Relaxed structures from a DFT study of Cu on Mo's site at the top of the slip by 1/2[11-1] on (112) in Mo (Im-3m)

They can include metastable forms and reference structures, such as a clean host or a free molecule. Learned potentials proposed many of the starting structures, and made any amorphous part.

A guest at one site (CuMo101), relaxed in r2SCAN with the slip held:
102
Lattice="0 -8.9119 0 8.1861 4.4559 0 0.6458 -2.228 22.0509" pbc="T T T"
Mo 3.637 -6.684 0.549
Mo 3.637 -2.229 0.55
Mo 6.366 -2.228 0.548
Mo 0.91 -6.685 0.552
Mo 0.91 -2.228 0.55
Mo 6.369 2.23 0.55
Mo 1.82 -4.456 1.839
Mo 4.551 -4.457 1.842
Mo 7.274 -4.456 1.84
Mo 1.819 -0.001 1.842
Mo 4.546 0.001 1.837
Mo 7.277 0.001 1.841
Mo 2.729 -6.684 3.131
Mo 2.73 -2.229 3.131
Mo 5.458 -2.227 3.132
Mo 8.185 -2.228 3.128
Mo 5.457 2.227 3.133
Mo 8.185 2.229 3.129
Mo 0.905 -8.913 4.417
Mo 0.91 -4.456 4.425
Mo 3.638 -4.455 4.416
Mo 6.372 -4.456 4.432
Mo 3.639 0 4.41
Mo 6.365 0 4.417
Mo 1.819 -6.68 5.709
Mo 4.547 -6.683 5.708
Mo 1.818 -2.232 5.709
Mo 4.548 -2.229 5.711
Mo 7.278 -2.232 5.711
Mo 7.277 2.232 5.711
Mo 2.73 -4.456 6.988
Mo 5.436 -4.456 6.991
Mo 8.213 -4.455 7.005
Mo 2.732 0 6.967
Mo 5.453 0 6.98
Mo 8.18 0 6.971
Mo 0.917 -6.661 8.293
Mo 3.615 -6.724 8.296
Mo 0.921 -2.25 8.29
Mo 3.614 -2.189 8.294
Mo 6.382 -2.229 8.261
Mo 6.381 2.228 8.258
Cu 1.816 -8.912 9.426
Mo 4.565 -4.454 9.549
Mo 7.268 -4.462 9.534
Mo 4.575 0.004 9.527
Mo 7.228 0.001 9.55
Mo 1.834 -4.457 9.552
Mo 1.543 -6.764 10.969
Mo 7.025 -2.254 11.026
Mo 1.53 -2.151 10.966
Mo 7.026 2.255 11.03
Mo 4.291 -6.646 11.055
Mo 4.29 -2.264 11.053
Mo 2.458 -8.912 12.23
Mo 2.465 -4.456 12.313
Mo 5.192 -4.455 12.326
Mo 7.908 -4.455 12.345
Mo 5.183 -0.001 12.285
Mo 7.956 0 12.288
Mo 0.652 -6.687 13.578
Mo 3.369 -6.689 13.587
Mo 6.103 -6.694 13.605
Mo 0.651 -2.225 13.58
Mo 3.368 -2.223 13.586
Mo 6.103 -2.218 13.603
Mo 4.274 0 14.847
Mo 1.558 -8.912 14.863
Mo 1.558 -4.456 14.861
Mo 4.285 -4.456 14.87
Mo 7.013 -4.455 14.876
Mo 7.016 0 14.856
Mo 2.463 -6.683 16.151
Mo 5.193 -6.686 16.154
Mo 2.464 -2.229 16.151
Mo 5.192 -2.226 16.153
Mo 7.924 -2.227 16.157
Mo 7.925 2.227 16.158
Mo 0.647 -8.912 17.443
Mo 3.375 -8.912 17.444
Mo 0.645 -4.455 17.441
Mo 3.374 -4.456 17.444
Mo 6.103 -4.456 17.449
Mo 6.103 -0.001 17.442
Mo 1.554 -6.684 18.734
Mo 4.284 -6.685 18.734
Mo 7.013 -6.684 18.736
Mo 1.555 -2.228 18.735
Mo 4.285 -2.227 18.735
Mo 7.013 -2.228 18.735
Mo 2.465 -8.911 20.023
Mo 2.464 -4.456 20.024
Mo 5.192 -4.457 20.022
Mo 7.923 -4.457 20.026
Mo 5.195 0 20.024
Mo 7.922 0 20.024
Mo 0.646 -6.684 21.311
Mo 3.375 -6.684 21.311
Mo 6.102 -6.684 21.312
Mo 0.647 -2.228 21.313
Mo 3.374 -2.228 21.311
Mo 6.104 -2.228 21.314

A guest at one site (CuMo101), relaxed in r2SCAN with the slip held:
102
Lattice="0 -8.9119 0 8.1861 4.4559 0 0.6458 -2.228 22.0509" pbc="T T T"
Mo 3.639 -6.684 0.546
Mo 0.908 -2.228 0.549
Mo 6.364 -2.228 0.548
Mo 0.911 -6.685 0.552
Mo 3.639 -2.227 0.551
Mo 6.369 2.229 0.551
Mo 1.82 -4.456 1.839
Mo 4.546 -4.458 1.837
Mo 7.277 -4.455 1.837
Mo 1.82 -0.001 1.84
Mo 4.547 0.002 1.838
Mo 7.277 0 1.837
Mo 2.725 -6.684 3.129
Mo 2.729 -2.229 3.126
Mo 5.467 -2.228 3.138
Mo 8.181 -2.227 3.119
Mo 5.455 2.228 3.129
Mo 8.188 2.227 3.133
Mo 0.907 -8.916 4.416
Mo 0.908 -4.451 4.416
Mo 3.641 -4.451 4.411
Mo 6.367 -4.45 4.416
Mo 3.641 -0.006 4.411
Mo 6.366 -0.005 4.416
Mo 1.823 -6.685 5.673
Mo 4.549 -6.684 5.702
Mo 1.819 -2.228 5.706
Mo 4.53 -2.228 5.708
Mo 7.307 -2.228 5.739
Mo 7.26 2.229 5.697
Mo 2.72 -4.49 6.979
Mo 5.462 -4.452 6.966
Mo 8.19 -4.464 6.983
Mo 2.719 0.034 6.978
Mo 5.463 -0.003 6.967
Mo 8.19 0.007 6.98
Mo 6.346 -2.228 8.247
Cu 0.915 -6.684 8.259
Mo 3.643 -6.683 8.259
Mo 0.915 -2.228 8.26
Mo 3.637 -2.227 8.261
Mo 6.374 2.227 8.266
Mo 1.854 -8.921 9.545
Mo 1.847 -4.443 9.542
Mo 4.518 -4.448 9.541
Mo 7.278 -4.401 9.497
Mo 7.273 -0.056 9.502
Mo 4.517 -0.01 9.54
Mo 1.569 -6.679 10.951
Mo 4.293 -6.687 11.037
Mo 4.274 -2.228 11.037
Mo 7.041 2.23 11.004
Mo 1.538 -2.228 11.053
Mo 6.989 -2.231 11.052
Mo 2.458 -8.903 12.296
Mo 2.46 -4.467 12.295
Mo 5.194 -4.465 12.323
Mo 7.926 -4.449 12.308
Mo 5.199 0.009 12.323
Mo 7.925 -0.005 12.309
Mo 0.65 -6.684 13.588
Mo 3.367 -6.685 13.584
Mo 6.111 -6.683 13.592
Mo 0.647 -2.229 13.6
Mo 3.372 -2.228 13.602
Mo 6.099 -2.227 13.602
Mo 1.554 -8.908 14.868
Mo 1.553 -4.458 14.868
Mo 4.284 -4.457 14.87
Mo 7.015 -4.456 14.873
Mo 4.283 0.002 14.868
Mo 7.014 -0.002 14.876
Mo 2.465 -6.683 16.156
Mo 5.193 -6.685 16.156
Mo 2.465 -2.227 16.157
Mo 5.193 -2.23 16.159
Mo 7.923 -2.227 16.155
Mo 7.921 2.228 16.158
Mo 0.646 -8.912 17.448
Mo 3.375 -8.912 17.45
Mo 0.646 -4.456 17.449
Mo 3.374 -4.457 17.449
Mo 6.103 -4.455 17.449
Mo 6.102 0 17.448
Mo 1.555 -6.684 18.736
Mo 4.285 -6.683 18.737
Mo 7.012 -6.685 18.737
Mo 1.555 -2.228 18.735
Mo 4.285 -2.228 18.737
Mo 7.013 -2.227 18.739
Mo 2.465 -8.911 20.024
Mo 2.464 -4.456 20.025
Mo 5.192 -4.457 20.025
Mo 7.924 -4.456 20.027
Mo 5.193 0 20.028
Mo 7.923 0 20.025
Mo 0.646 -6.684 21.314
Mo 3.374 -6.684 21.311
Mo 6.106 -6.683 21.312
Mo 0.646 -2.227 21.313
Mo 3.373 -2.229 21.311
Mo 6.103 -2.228 21.311

A guest at one site (CuMo101), relaxed in r2SCAN with the slip held:
102
Lattice="0 -8.9119 0 8.1861 4.4559 0 0.6458 -2.228 22.0509" pbc="T T T"
Mo 0.909 -6.685 0.55
Mo 3.64 -6.684 0.553
Mo 0.909 -2.227 0.55
Mo 3.639 -2.228 0.553
Mo 6.366 -2.226 0.55
Mo 6.367 2.227 0.55
Mo 1.818 -4.456 1.842
Mo 4.548 -4.457 1.837
Mo 1.816 0.001 1.834
Mo 4.546 0 1.837
Mo 7.273 0 1.843
Mo 7.285 -4.456 1.852
Mo 2.728 -6.682 3.126
Mo 2.729 -2.23 3.125
Mo 5.46 -2.232 3.124
Mo 8.183 -2.233 3.124
Mo 5.46 2.231 3.124
Mo 8.184 2.234 3.123
Mo 0.902 -4.455 4.408
Mo 3.642 -4.456 4.412
Mo 6.342 -4.456 4.423
Mo 3.641 0 4.39
Mo 6.371 -0.001 4.414
Mo 0.931 -8.913 4.452
Mo 1.822 -6.661 5.688
Mo 4.537 -6.721 5.716
Mo 1.825 -2.249 5.689
Mo 4.535 -2.192 5.715
Mo 7.285 -2.231 5.696
Mo 7.283 2.23 5.695
Mo 2.735 -4.456 6.968
Mo 5.451 -4.456 6.975
Mo 8.16 -4.456 6.955
Cu 2.722 -0.001 6.958
Mo 5.48 0 6.97
Mo 8.197 0 6.978
Mo 0.926 -6.718 8.223
Mo 0.921 -2.194 8.222
Mo 3.629 -6.676 8.262
Mo 3.634 -2.235 8.265
Mo 6.359 -2.224 8.26
Mo 6.361 2.223 8.261
Mo 1.792 -8.914 9.521
Mo 1.853 -4.454 9.533
Mo 4.567 -4.458 9.544
Mo 7.289 -4.452 9.535
Mo 4.477 -0.001 9.467
Mo 7.309 0 9.529
Mo 1.548 -6.702 11.02
Mo 4.298 -6.698 11.024
Mo 1.556 -2.212 11.022
Mo 4.293 -2.216 11.025
Mo 7.008 -2.233 11.038
Mo 7.002 2.237 11.038
Mo 2.46 -8.912 12.31
Mo 2.469 -4.457 12.301
Mo 5.191 -4.455 12.324
Mo 7.923 -4.456 12.32
Mo 5.19 0.002 12.298
Mo 7.928 -0.001 12.306
Mo 0.646 -6.683 13.601
Mo 3.374 -6.685 13.594
Mo 6.103 -6.687 13.604
Mo 0.646 -2.23 13.599
Mo 3.375 -2.225 13.595
Mo 6.103 -2.226 13.603
Mo 1.556 -8.912 14.873
Mo 1.558 -4.455 14.87
Mo 4.285 -4.456 14.873
Mo 7.011 -4.457 14.875
Mo 4.283 0 14.875
Mo 7.011 0 14.868
Mo 2.464 -6.683 16.16
Mo 5.193 -6.684 16.16
Mo 2.464 -2.229 16.16
Mo 5.193 -2.227 16.161
Mo 7.923 -2.228 16.162
Mo 7.924 2.227 16.163
Mo 0.645 -4.456 17.448
Mo 3.374 -4.456 17.449
Mo 0.645 -8.911 17.452
Mo 3.374 -8.911 17.451
Mo 6.103 -4.457 17.45
Mo 6.105 0 17.45
Mo 1.555 -6.684 18.739
Mo 4.284 -6.684 18.739
Mo 7.013 -6.685 18.739
Mo 1.557 -2.227 18.741
Mo 4.284 -2.228 18.738
Mo 7.011 -2.227 18.741
Mo 2.465 -8.913 20.029
Mo 2.465 -4.455 20.026
Mo 5.193 -4.458 20.026
Mo 7.923 -4.457 20.027
Mo 5.192 0.001 20.027
Mo 7.924 0.001 20.027
Mo 0.647 -6.683 21.315
Mo 3.374 -6.684 21.315
Mo 6.104 -6.683 21.316
Mo 0.643 -2.228 21.315
Mo 3.375 -2.228 21.317
Mo 6.104 -2.229 21.314

A guest at one site (CuMo101), relaxed in r2SCAN with the slip held:
102
Lattice="0 -8.9119 0 8.1861 4.4559 0 0.6458 -2.228 22.0509" pbc="T T T"
Cu 0.911 -6.682 0.541
Mo 3.66 -6.684 0.546
Mo 0.908 -2.228 0.544
Mo 3.637 -2.228 0.542
Mo 6.346 -2.229 0.543
Mo 6.368 2.228 0.548
Mo 4.536 -4.457 1.833
Mo 1.815 -4.436 1.835
Mo 7.291 -4.417 1.809
Mo 1.816 -0.021 1.836
Mo 4.535 0.001 1.832
Mo 7.292 -0.038 1.81
Mo 2.7 -6.683 3.073
Mo 2.735 -2.228 3.119
Mo 5.454 -2.228 3.113
Mo 8.188 -2.228 3.132
Mo 5.483 2.228 3.104
Mo 8.184 2.227 3.116
Mo 0.909 -8.916 4.402
Mo 0.91 -4.452 4.402
Mo 3.641 -4.461 4.401
Mo 6.365 -4.459 4.401
Mo 3.641 0.005 4.402
Mo 6.364 0.003 4.4
Mo 1.823 -6.684 5.69
Mo 4.539 -6.684 5.673
Mo 1.821 -2.228 5.684
Mo 4.551 -2.228 5.683
Mo 7.275 -2.228 5.688
Mo 7.277 2.228 5.689
Mo 2.729 -4.458 6.959
Mo 5.457 -4.454 6.959
Mo 8.185 -4.455 6.958
Mo 2.729 0.001 6.961
Mo 5.458 -0.002 6.96
Mo 8.186 -0.001 6.957
Mo 0.91 -6.684 8.246
Mo 3.644 -6.683 8.248
Mo 0.908 -2.228 8.25
Mo 3.636 -2.228 8.25
Mo 6.366 2.227 8.244
Mo 6.366 -2.228 8.253
Mo 1.819 -8.909 9.528
Mo 1.82 -4.457 9.531
Mo 4.546 -4.456 9.53
Mo 7.276 -4.457 9.534
Mo 4.551 -0.002 9.536
Mo 7.275 0.002 9.532
Mo 1.553 -6.683 11.038
Mo 4.279 -6.68 11.038
Mo 1.56 -2.228 11.036
Mo 4.287 -2.231 11.035
Mo 7.01 -2.226 11.038
Mo 7.016 2.224 11.037
Mo 2.466 -8.913 12.314
Mo 2.463 -4.454 12.32
Mo 5.195 -4.456 12.318
Mo 7.924 -4.457 12.318
Mo 5.189 -0.001 12.322
Mo 7.924 0.001 12.319
Mo 0.645 -6.685 13.609
Mo 3.374 -6.683 13.606
Mo 6.104 -6.683 13.606
Mo 0.645 -2.227 13.609
Mo 3.375 -2.23 13.607
Mo 6.104 -2.228 13.607
Mo 1.558 -8.912 14.882
Mo 1.554 -4.456 14.88
Mo 4.286 -4.456 14.883
Mo 7.009 -4.456 14.882
Mo 4.284 0 14.878
Mo 7.012 0 14.88
Mo 2.466 -6.683 16.171
Mo 5.192 -6.686 16.168
Mo 2.466 -2.228 16.171
Mo 5.192 -2.227 16.17
Mo 7.923 -2.23 16.168
Mo 7.923 2.23 16.167
Mo 0.641 -8.911 17.453
Mo 3.373 -8.912 17.456
Mo 0.645 -4.455 17.462
Mo 3.375 -4.456 17.456
Mo 6.112 -4.457 17.471
Mo 6.101 0 17.461
Mo 1.556 -6.681 18.744
Mo 4.287 -6.68 18.743
Mo 7.009 -6.677 18.744
Mo 1.555 -2.232 18.745
Mo 4.287 -2.231 18.744
Mo 7.01 -2.234 18.744
Mo 2.465 -8.912 20.007
Mo 2.469 -4.455 20.028
Mo 5.169 -4.455 20.042
Mo 5.196 0 20.031
Mo 7.914 -0.001 20.026
Mo 7.949 -4.456 20.071
Mo 0.65 -6.663 21.306
Mo 3.36 -6.722 21.333
Mo 6.114 -6.684 21.31
Mo 0.651 -2.248 21.306
Mo 3.358 -2.19 21.333
Mo 6.114 -2.229 21.311

A guest at one site (CuMo101), relaxed in r2SCAN with the slip held:
102
Lattice="0 -8.9119 0 8.1861 4.4559 0 0.6458 -2.228 22.0509" pbc="T T T"
Mo 0.906 -6.706 0.549
Mo 3.627 -6.683 0.545
Mo 0.905 -2.207 0.548
Mo 3.627 -2.229 0.547
Mo 6.382 -2.188 0.521
Mo 6.383 2.189 0.522
Mo 1.792 -4.456 1.786
Mo 4.573 -4.456 1.816
Mo 7.274 -4.456 1.829
Mo 1.826 0.001 1.83
Mo 4.545 0 1.826
Mo 7.277 -0.001 1.846
Mo 2.732 -6.678 3.114
Mo 2.732 -2.234 3.114
Mo 5.455 -2.232 3.114
Mo 8.185 -2.232 3.114
Mo 5.454 2.232 3.114
Mo 8.186 2.233 3.114
Mo 0.912 -8.913 4.397
Mo 0.913 -4.456 4.405
Mo 3.63 -4.455 4.387
Mo 6.366 -4.456 4.403
Mo 3.64 0 4.397
Mo 6.369 0.001 4.402
Mo 1.819 -6.682 5.688
Mo 4.549 -6.686 5.689
Mo 1.819 -2.229 5.689
Mo 4.549 -2.226 5.689
Mo 7.276 -2.229 5.687
Mo 7.276 2.228 5.686
Mo 2.732 -4.457 6.959
Mo 5.456 -4.455 6.957
Mo 8.187 -4.456 6.961
Mo 2.729 0.001 6.961
Mo 5.458 0 6.963
Mo 8.183 0 6.959
Mo 0.909 -6.684 8.248
Mo 0.912 -2.229 8.249
Mo 3.639 -6.682 8.252
Mo 3.636 -2.23 8.252
Mo 6.367 -2.23 8.255
Mo 6.367 2.232 8.254
Mo 1.822 -8.91 9.53
Mo 1.816 -4.457 9.532
Mo 4.542 -4.456 9.534
Mo 7.277 -4.459 9.532
Mo 4.551 0.001 9.53
Mo 7.279 0.001 9.534
Mo 1.553 -6.685 11.037
Mo 4.281 -6.685 11.041
Mo 1.555 -2.225 11.038
Mo 4.29 -2.228 11.037
Mo 7.016 -2.227 11.039
Mo 7.01 2.227 11.04
Mo 2.465 -8.915 12.317
Mo 2.465 -4.454 12.315
Mo 5.196 -4.454 12.318
Mo 7.92 -4.455 12.321
Mo 5.193 -0.002 12.318
Mo 7.923 0 12.322
Mo 0.649 -6.684 13.611
Mo 3.374 -6.684 13.607
Mo 6.102 -6.684 13.609
Mo 0.645 -2.228 13.609
Mo 3.376 -2.228 13.613
Mo 6.1 -2.227 13.612
Mo 1.556 -8.912 14.884
Mo 1.556 -4.455 14.884
Mo 4.283 -4.458 14.881
Mo 7.013 -4.455 14.881
Mo 4.283 0.002 14.882
Mo 7.013 -0.002 14.882
Mo 2.463 -6.685 16.168
Mo 5.191 -6.683 16.173
Mo 2.465 -2.228 16.168
Mo 5.202 -2.229 16.184
Mo 7.919 -2.228 16.166
Mo 7.92 2.229 16.173
Mo 0.646 -8.916 17.457
Mo 3.377 -8.916 17.457
Mo 0.647 -4.452 17.456
Mo 3.377 -4.452 17.456
Mo 6.1 -4.449 17.456
Mo 6.099 -0.006 17.456
Mo 1.555 -6.683 18.725
Mo 4.287 -6.684 18.744
Mo 7.006 -6.685 18.74
Mo 1.558 -2.227 18.741
Mo 4.258 -2.228 18.754
Mo 7.04 -2.228 18.784
Mo 2.449 -8.873 20.048
Mo 2.45 -4.495 20.049
Mo 5.205 -4.455 20.024
Mo 7.927 -4.477 20.022
Mo 5.205 -0.001 20.025
Mo 7.926 0.022 20.021
Cu 0.646 -6.684 21.311
Mo 3.396 -6.684 21.312
Mo 6.103 -6.684 21.315
Mo 0.646 -2.228 21.311
Mo 3.375 -2.228 21.307
Mo 6.081 -2.228 21.31
